Relaxed surfaces of SrO (Pm-3m)

Miller indices refer to the conventional cell with roughly a = 3.1 Å. A slab's termination, or an adsorbate's site, needn't be the most stable one. Unless it was free, the lattice is the bulk crystal's, which may come from another functional.

A (111) slab with O beyond the crystal's formula (9 O and 8 Sr atoms), relaxed in r2SCAN:
17
Lattice="4.3882 0 0 2.1941 3.8003 0 0 0 29.7319" pbc="T T F"
O 0 0 7.305
Sr 2.194 1.267 7.392
O 4.388 2.534 9.379
Sr 0 0 9.759
O 2.194 1.267 11.33
Sr 4.388 2.534 11.911
O 0 0 13.151
Sr 2.194 1.267 13.908
O 4.388 2.534 14.866
Sr 0 0 15.824
O 2.194 1.267 16.581
Sr 4.388 2.534 17.82
O 0 0 18.402
Sr 2.194 1.267 19.973
O 4.388 2.534 20.353
Sr 0 0 22.34
O 2.194 1.267 22.427

A (111) slab with O beyond the crystal's formula (9 O and 8 Sr atoms, net moment 2 μB), relaxed in r2SCAN:
17
Lattice="4.3882 0 0 2.1941 3.8003 0 0 0 29.7319" pbc="T T F"
O 0 0 7.143
Sr 2.194 1.267 7.194
O 4.388 2.534 9.293
Sr 0 0 9.59
O 2.194 1.267 11.292
Sr 4.388 2.534 11.806
O 0 0 13.153
Sr 2.194 1.267 13.879
O 4.388 2.534 14.866
Sr 0 0 15.853
O 2.194 1.267 16.579
Sr 4.388 2.534 17.926
O 0 0 18.439
Sr 2.194 1.267 20.142
O 4.388 2.534 20.439
Sr 0 0 22.538
O 2.194 1.267 22.588

A (111) slab with Sr beyond the crystal's formula (8 O and 9 Sr atoms), relaxed in r2SCAN:
17
Lattice="4.3882 0 0 2.1941 3.8003 0 0 0 29.7319" pbc="T T F"
Sr 0 0 7.244
O 2.194 1.267 8.479
Sr 4.388 2.534 9.53
O 0 0 10.42
Sr 2.194 1.267 11.29
O 4.388 2.534 12.179
Sr 0 0 13.071
O 2.194 1.267 13.965
Sr 4.388 2.534 14.866
O 0 0 15.767
Sr 2.194 1.267 16.66
O 4.388 2.534 17.553
Sr 0 0 18.442
O 2.194 1.267 19.311
Sr 4.388 2.534 20.202
O 0 0 21.253
Sr 2.194 1.267 22.488

A (111) slab with Sr beyond the crystal's formula (8 O and 9 Sr atoms, net moment 2 μB), relaxed in r2SCAN:
17
Lattice="4.3882 0 0 2.1941 3.8003 0 0 0 29.7319" pbc="T T F"
Sr 0 0 7.413
O 2.194 1.267 8.547
Sr 4.388 2.534 9.532
O 0 0 10.397
Sr 2.194 1.267 11.282
O 4.388 2.534 12.181
Sr 0 0 13.072
O 2.194 1.267 13.968
Sr 4.388 2.534 14.866
O 0 0 15.764
Sr 2.194 1.267 16.66
O 4.388 2.534 17.551
Sr 0 0 18.45
O 2.194 1.267 19.335
Sr 4.388 2.534 20.2
O 0 0 21.185
Sr 2.194 1.267 22.319

A (221) slab (30 O and 30 Sr atoms), relaxed in r2SCAN+rVV10 with the first 26 atoms held:
60
Lattice="6.9066 0 0 -2.7627 8.288 0 0 0 30.8437" pbc="T T F"
O -0.691 2.072 12.333
O -2.072 6.216 12.333
Sr 1.381 0.46 12.848
Sr 0 4.604 12.848
O 2.072 2.993 13.363
O 0.691 7.137 13.363
Sr 4.144 1.381 13.877
Sr 2.763 5.525 13.877
O 4.835 3.914 14.392
O 3.453 8.058 14.392
Sr 0 2.302 14.907
Sr -1.381 6.446 14.907
O 2.072 0.691 15.422
O 0.691 4.835 15.422
Sr 2.763 3.223 15.937
Sr 1.381 7.367 15.937
O 4.835 1.612 16.451
O 3.453 5.756 16.451
Sr 0 0 16.966
Sr -1.381 4.144 16.966
O 0.691 2.532 17.481
O -0.691 6.676 17.481
Sr 2.763 0.921 17.996
Sr 1.381 5.065 17.996
O 3.453 3.453 18.511
O 2.072 7.597 18.511
O 3.159 6.601 7.791
Sr 1.462 8.192 7.864
Sr -2.061 8.285 7.926
Sr 5.012 4.871 7.969
O -0.235 6.72 7.976
O 0.553 2.411 8.212
Sr 1.517 4.795 8.701
O 3.603 3.385 9.059
Sr 5.785 2.183 9.966
O 3.901 0.479 10.145
O -0.807 4.539 10.096
Sr 2.041 2.11 10.206
O 0.655 0.174 10.278
Sr -0.327 6.766 10.641
O 1.964 5.364 11.108
Sr 4.033 4.223 11.462
Sr 2.844 7.601 11.554
Sr 5.444 2.068 19.29
Sr 4.255 5.446 19.381
O -0.582 4.305 19.736
Sr 1.708 2.904 20.203
O 3.489 1.207 20.565
Sr -0.66 7.559 20.638
O 0.243 0.902 20.699
O 2.189 5.13 20.748
Sr 2.503 7.487 20.878
O 4.685 6.285 21.785
Sr -0.136 4.874 22.143
O 0.828 7.259 22.632
Sr 3.442 1.385 22.918
O 1.616 2.949 22.868
Sr 3.276 4.799 22.875
Sr -0.08 1.477 22.979
O 5.129 3.068 23.052

A (310) slab (30 O and 30 Sr atoms), relaxed in r2SCAN+rVV10 with the first 24 atoms held:
60
Lattice="6.1775 0 0 0 9.7675 0 0 0 30.0512" pbc="T T F"
O 1.544 0 12.584
O 4.633 0 12.584
Sr 0 4.884 12.584
Sr 3.089 4.884 12.584
Sr 0 1.953 13.56
Sr 3.089 1.953 13.56
O 1.544 6.837 13.56
O 4.633 6.837 13.56
O 1.544 3.907 14.537
O 4.633 3.907 14.537
Sr 0 8.791 14.537
Sr 3.089 8.791 14.537
O 1.544 0.977 15.514
O 4.633 0.977 15.514
Sr 0 5.86 15.514
Sr 3.089 5.86 15.514
Sr 0 2.93 16.491
Sr 3.089 2.93 16.491
O 1.544 7.814 16.491
O 4.633 7.814 16.491
Sr 0 0 17.467
Sr 3.089 0 17.467
O 1.544 4.884 17.467
O 4.633 4.884 17.467
Sr 5.389 3.43 7.295
O 0.753 5.05 7.894
O 3.885 5.078 7.992
Sr 5.43 9.621 8.143
Sr 2.296 6.827 8.406
O 0.695 1.839 8.613
O 4.009 1.734 8.692
Sr 2.325 3.755 9.27
Sr 5.461 5.966 9.418
O 0.925 8.604 9.408
O 4.137 8.185 9.654
Sr 2.326 0.647 9.963
Sr 5.527 2.055 10.5
O 1.6 5.937 10.76
O 4.628 4.14 11.006
Sr 6.066 8.236 11.517
O 1.468 2.867 11.732
Sr 2.881 7.848 11.702
O 4.557 2.017 18.319
Sr 5.97 6.803 18.349
Sr 2.977 6.415 18.535
O 1.539 0.744 19.045
O 4.689 8.714 19.291
Sr 2.438 2.828 19.551
Sr 5.415 4.237 20.088
O 1.049 6.466 20.397
O 4.013 6.047 20.643
Sr 2.373 8.685 20.634
Sr 5.414 1.129 20.781
O 3.784 3.045 21.438
O 0.92 3.149 21.359
Sr 5.385 7.824 21.645
Sr 2.341 5.03 21.908
O 0.797 9.573 22.059
O 3.842 9.601 22.157
Sr 2.301 1.454 22.756

A (211) slab (12 O and 12 Sr atoms), relaxed in r2SCAN+rVV10 with the first 8 atoms held:
24
Lattice="4.3681 0 0 0 5.3499 0 0 0 29.2707" pbc="T T F"
O 0 0.892 12.744
Sr 0 3.567 12.744
Sr 2.184 1.783 14.005
O 2.184 4.458 14.005
Sr 0 0 15.266
O 0 2.675 15.266
O 2.184 0.892 16.527
Sr 2.184 3.567 16.527
O 0 2.676 7.648
Sr 0 0.047 7.838
Sr 2.184 2.965 8.471
O 2.184 0.561 8.736
O 0 4.422 10.223
Sr 0 1.844 10.431
Sr 2.184 5.097 11.148
O 2.184 2.569 11.332
O 0 4.564 17.939
Sr 0 2.036 18.123
Sr 2.184 5.29 18.839
O 2.184 2.711 19.047
O 0 1.223 20.535
Sr 0 4.168 20.799
Sr 2.184 1.736 21.433
O 2.184 4.457 21.623

A (100) slab (10 O and 10 Sr atoms), relaxed in r2SCAN+rVV10 with the first 10 atoms held:
20
Lattice="4.3681 0 0 0 4.3681 0 0 0 30.8437" pbc="T T F"
O 2.184 0 12.333
O 0 2.184 12.333
Sr 0 0 13.877
Sr 2.184 2.184 13.877
O 2.184 0 15.422
O 0 2.184 15.422
Sr 0 0 16.966
Sr 2.184 2.184 16.966
O 2.184 0 18.511
O 0 2.184 18.511
Sr 0 0 8.014
O 2.184 0 9.066
O 0 2.184 9.066
Sr 2.184 2.184 10.142
Sr 0 0 11.08
Sr 2.184 2.184 19.764
Sr 0 0 20.702
O 2.184 0 21.777
O 0 2.184 21.777
Sr 2.184 2.184 22.83

A (211) slab (16 O and 16 Sr atoms), relaxed in r2SCAN+rVV10 with the first 8 atoms held:
32
Lattice="4.3681 0 0 0 5.3499 0 0 0 34.3146" pbc="T T F"
Sr 0 0 15.266
O 0 2.675 15.266
O 2.184 0.892 16.527
Sr 2.184 3.567 16.527
Sr 0 1.783 17.788
O 0 4.458 17.788
Sr 2.184 0 19.049
O 2.184 2.675 19.049
O 0 2.519 7.519
Sr 0 5.215 7.763
Sr 2.184 2.732 8.302
O 2.184 0.362 8.595
O 0 4.293 10.147
Sr 0 1.811 10.463
Sr 2.184 4.893 10.929
O 2.184 2.435 11.26
O 0 0.849 12.727
Sr 0 3.699 12.914
Sr 2.184 1.585 13.707
O 2.184 4.391 13.891
O 0 0.959 20.424
Sr 0 3.765 20.608
Sr 2.184 1.651 21.4
O 2.184 4.501 21.588
O 0 2.915 23.054
Sr 0 0.456 23.385
Sr 2.184 3.539 23.851
O 2.184 1.056 24.167
O 0 4.988 25.719
Sr 0 2.618 26.012
Sr 2.184 0.135 26.552
O 2.184 2.831 26.796

A (100) slab (14 O and 14 Sr atoms), relaxed in r2SCAN+rVV10 with the first 10 atoms held:
28
Lattice="4.3681 0 0 0 4.3681 0 0 0 37.0212" pbc="T T F"
O 2.184 0 15.422
O 0 2.184 15.422
Sr 0 0 16.966
Sr 2.184 2.184 16.966
O 2.184 0 18.511
O 0 2.184 18.511
Sr 0 0 20.055
Sr 2.184 2.184 20.055
O 2.184 0 21.599
O 0 2.184 21.599
Sr 0 0 7.853
O 2.184 0 8.857
O 0 2.184 8.857
Sr 2.184 2.184 9.855
Sr 0 0 11.089
O 2.184 0 12.216
O 0 2.184 12.216
Sr 2.184 2.184 13.398
Sr 0 0 14.136
Sr 2.184 2.184 22.885
Sr 0 0 23.623
O 2.184 0 24.805
O 0 2.184 24.805
Sr 2.184 2.184 25.933
Sr 0 0 27.166
O 2.184 0 28.164
O 0 2.184 28.164
Sr 2.184 2.184 29.168

A (210) slab (22 O and 22 Sr atoms), relaxed in r2SCAN+rVV10 with the first 18 atoms held:
44
Lattice="6.1775 0 0 0 6.9066 0 0 0 30.5946" pbc="T T F"
O 1.544 0.691 12.535
O 4.633 0.691 12.535
Sr 0 2.763 13.225
Sr 3.089 2.763 13.225
O 1.544 4.835 13.916
O 4.633 4.835 13.916
Sr 0 0 14.607
Sr 3.089 0 14.607
O 1.544 2.072 15.297
O 4.633 2.072 15.297
Sr 0 4.144 15.988
Sr 3.089 4.144 15.988
O 1.544 6.216 16.679
O 4.633 6.216 16.679
Sr 0 1.381 17.369
Sr 3.089 1.381 17.369
O 1.544 3.453 18.06
O 4.633 3.453 18.06
Sr 0 0.542 7.811
O 1.459 2.216 8.516
O 4.718 2.216 8.516
Sr 0 4.09 8.953
Sr 3.089 3.998 9.326
O 1.465 6.059 9.414
O 4.713 6.059 9.414
Sr 3.089 0.891 9.712
Sr 0 1.594 10.665
O 1.499 3.57 11.219
O 4.679 3.57 11.219
Sr 0 5.516 11.705
Sr 3.089 5.595 12.007
Sr 0 5.456 18.588
Sr 3.089 5.534 18.889
O 1.59 0.574 19.376
O 4.588 0.574 19.376
Sr 3.089 2.55 19.93
Sr 0 3.253 20.883
O 1.624 4.992 21.18
O 4.553 4.992 21.18
Sr 0 0.146 21.268
Sr 3.089 0.054 21.642
O 1.629 1.928 22.079
O 4.548 1.928 22.079
Sr 3.089 3.602 22.783

A (111) slab (18 O and 18 Sr atoms), relaxed in r2SCAN+rVV10 with the first 18 atoms held:
36
Lattice="4.3681 0 0 0 7.5658 0 0 0 31.4496" pbc="T T F"
O 2.184 1.261 12.158
O 0 5.044 12.158
Sr 0 0 13.05
Sr 2.184 3.783 13.05
O 0 2.522 13.941
O 2.184 6.305 13.941
Sr 2.184 1.261 14.833
Sr 0 5.044 14.833
O 0 0 15.725
O 2.184 3.783 15.725
Sr 0 2.522 16.616
Sr 2.184 6.305 16.616
O 2.184 1.261 17.508
O 0 5.044 17.508
Sr 0 0 18.4
Sr 2.184 3.783 18.4
O 0 2.522 19.291
O 2.184 6.305 19.291
Sr 0 7.535 7.986
O 2.184 6.551 8.375
O 0 2.312 8.543
Sr 0 4.566 9.159
Sr 2.184 1.612 9.492
O 0 0.033 10.377
O 2.184 3.817 10.359
Sr 2.184 6.313 11.038
Sr 0 2.485 11.455
Sr 0 5.081 19.995
Sr 2.184 1.253 20.411
O 2.184 3.749 21.091
O 0 7.533 21.072
Sr 2.184 5.954 21.957
Sr 0 3 22.29
O 0 5.253 22.907
O 2.184 1.015 23.074
Sr 0 0.031 23.463

A (110) slab (7 O and 7 Sr atoms), relaxed in r2SCAN+rVV10 with the first 6 atoms held:
14
Lattice="3.0887 0 0 0 4.3681 0 0 0 28.5044" pbc="T T F"
Sr 0 0 12.068
O 1.544 2.184 12.068
O 1.544 0 14.252
Sr 0 2.184 14.252
Sr 0 0 16.436
O 1.544 2.184 16.436
Sr 0 0 7.723
O 1.544 2.184 7.778
O 1.544 0 9.849
Sr 0 2.184 9.867
Sr 0 2.184 18.638
O 1.544 0 18.656
O 1.544 2.184 20.727
Sr 0 0 20.782

A (310) slab (15 O and 15 Sr atoms), relaxed in r2SCAN+rVV10 with the first 10 atoms held:
30
Lattice="3.0887 0 0 0 9.7675 0 0 0 29.0744" pbc="T T F"
O 1.544 0 12.584
Sr 0 4.884 12.584
Sr 0 1.953 13.56
O 1.544 6.837 13.56
O 1.544 3.907 14.537
Sr 0 8.791 14.537
O 1.544 0.977 15.514
Sr 0 5.86 15.514
Sr 0 2.93 16.491
O 1.544 7.814 16.491
Sr 0 0.577 7.5
O 1.544 5.098 7.888
O 1.544 8.735 8.064
Sr 0 6.842 8.405
O 1.544 1.828 8.89
Sr 0 3.936 9.125
Sr 0 1.299 10.73
O 1.544 6.217 10.686
O 1.544 2.961 11.72
Sr 0 7.741 11.697
Sr 0 0.073 17.378
O 1.544 4.853 17.354
Sr 0 6.515 18.344
O 1.544 1.597 18.388
Sr 0 3.878 19.95
O 1.544 5.986 20.184
Sr 0 0.972 20.669
O 1.544 8.847 21.011
O 1.544 2.716 21.187
Sr 0 7.237 21.575

A (111) slab (24 O and 24 Sr atoms), relaxed in r2SCAN+rVV10 with the first 14 atoms held:
48
Lattice="4.3681 0 0 0 7.5658 0 0 0 36.7994" pbc="T T F"
O 0 0 15.725
O 2.184 3.783 15.725
Sr 0 2.522 16.616
Sr 2.184 6.305 16.616
O 2.184 1.261 17.508
O 0 5.044 17.508
Sr 0 0 18.4
Sr 2.184 3.783 18.4
O 0 2.522 19.291
O 2.184 6.305 19.291
Sr 2.184 1.261 20.183
Sr 0 5.044 20.183
O 0 0 21.075
O 2.184 3.783 21.075
Sr 0 0.28 7.779
O 2.184 7.012 8.218
O 0 2.676 8.351
Sr 2.184 2.132 9.132
Sr 0 4.899 9.347
O 0 0.241 10.191
O 2.184 4.176 10.221
Sr 2.184 6.871 10.723
Sr 0 2.363 11.499
O 2.184 1.433 12.042
O 0 5.166 12.017
Sr 2.184 4.264 12.685
Sr 0 7.313 13.183
O 0 2.584 13.92
O 2.184 6.354 13.914
Sr 2.184 1.484 14.643
Sr 0 4.874 14.923
Sr 2.184 6.475 21.877
Sr 0 2.298 22.157
O 2.184 1.199 22.88
O 0 4.995 22.886
Sr 2.184 4.036 23.617
Sr 0 7.085 24.115
O 0 2.35 24.758
O 2.184 6.183 24.782
Sr 2.184 1.42 25.3
Sr 0 4.478 26.077
O 2.184 3.542 26.608
O 0 7.172 26.579
Sr 2.184 6.45 27.452
Sr 0 1.651 27.667
O 2.184 1.107 28.448
O 0 4.336 28.581
Sr 2.184 3.503 29.02

A (210) slab (30 O and 30 Sr atoms), relaxed in r2SCAN+rVV10 with the first 18 atoms held:
60
Lattice="6.1775 0 0 0 6.9066 0 0 0 36.1199" pbc="T T F"
O 1.544 2.072 15.297
O 4.633 2.072 15.297
Sr 0 4.144 15.988
Sr 3.089 4.144 15.988
O 1.544 6.216 16.679
O 4.633 6.216 16.679
Sr 0 1.381 17.369
Sr 3.089 1.381 17.369
O 1.544 3.453 18.06
O 4.633 3.453 18.06
Sr 0 5.525 18.751
Sr 3.089 5.525 18.751
O 1.544 0.691 19.441
O 4.633 0.691 19.441
Sr 0 2.763 20.132
Sr 3.089 2.763 20.132
O 1.544 4.835 20.823
O 4.633 4.835 20.823
Sr 0 0.312 7.487
Sr 0 3.806 7.675
O 1.455 2.011 8.337
O 4.723 2.011 8.337
O 1.447 5.582 8.547
O 4.73 5.582 8.547
Sr 3.089 3.757 9.196
Sr 3.089 0.38 9.271
Sr 0 1.919 10.47
Sr 0 5.541 10.685
O 1.545 3.653 11.233
O 4.632 3.653 11.233
O 1.549 0.449 11.762
O 4.628 0.449 11.762
Sr 3.089 5.396 12.233
Sr 3.089 2.176 12.542
Sr 0 3.395 13.251
O 1.529 5.042 14.043
O 4.648 5.042 14.043
Sr 0 0.065 14.077
Sr 3.089 0.015 14.944
Sr 0 6.892 21.176
Sr 3.089 6.842 22.043
O 1.56 1.865 22.077
O 4.618 1.865 22.077
Sr 3.089 3.511 22.868
Sr 0 4.731 23.578
Sr 0 1.511 23.887
O 1.54 6.458 24.358
O 4.638 6.458 24.358
O 1.544 3.254 24.887
O 4.634 3.254 24.887
Sr 3.089 1.366 25.435
Sr 3.089 4.988 25.65
Sr 0 6.527 26.849
Sr 0 3.15 26.924
O 1.641 1.324 27.573
O 4.536 1.324 27.573
O 1.634 4.895 27.783
O 4.544 4.895 27.783
Sr 3.089 3.101 28.444
Sr 3.089 6.595 28.633

A (110) slab (10 O and 10 Sr atoms), relaxed in r2SCAN+rVV10 with the first 4 atoms held:
20
Lattice="3.0887 0 0 0 4.3681 0 0 0 35.0566" pbc="T T F"
Sr 0 0 16.436
O 1.544 2.184 16.436
O 1.544 0 18.62
Sr 0 2.184 18.62
Sr 0 0 7.727
O 1.544 2.184 7.784
O 1.544 0 9.855
Sr 0 2.184 9.874
Sr 0 0 12.069
O 1.544 2.184 12.077
O 1.544 0 14.249
Sr 0 2.184 14.252
Sr 0 0 20.805
O 1.544 2.184 20.807
O 1.544 0 22.98
Sr 0 2.184 22.988
Sr 0 0 25.183
O 1.544 2.184 25.202
O 1.544 0 27.273
Sr 0 2.184 27.329
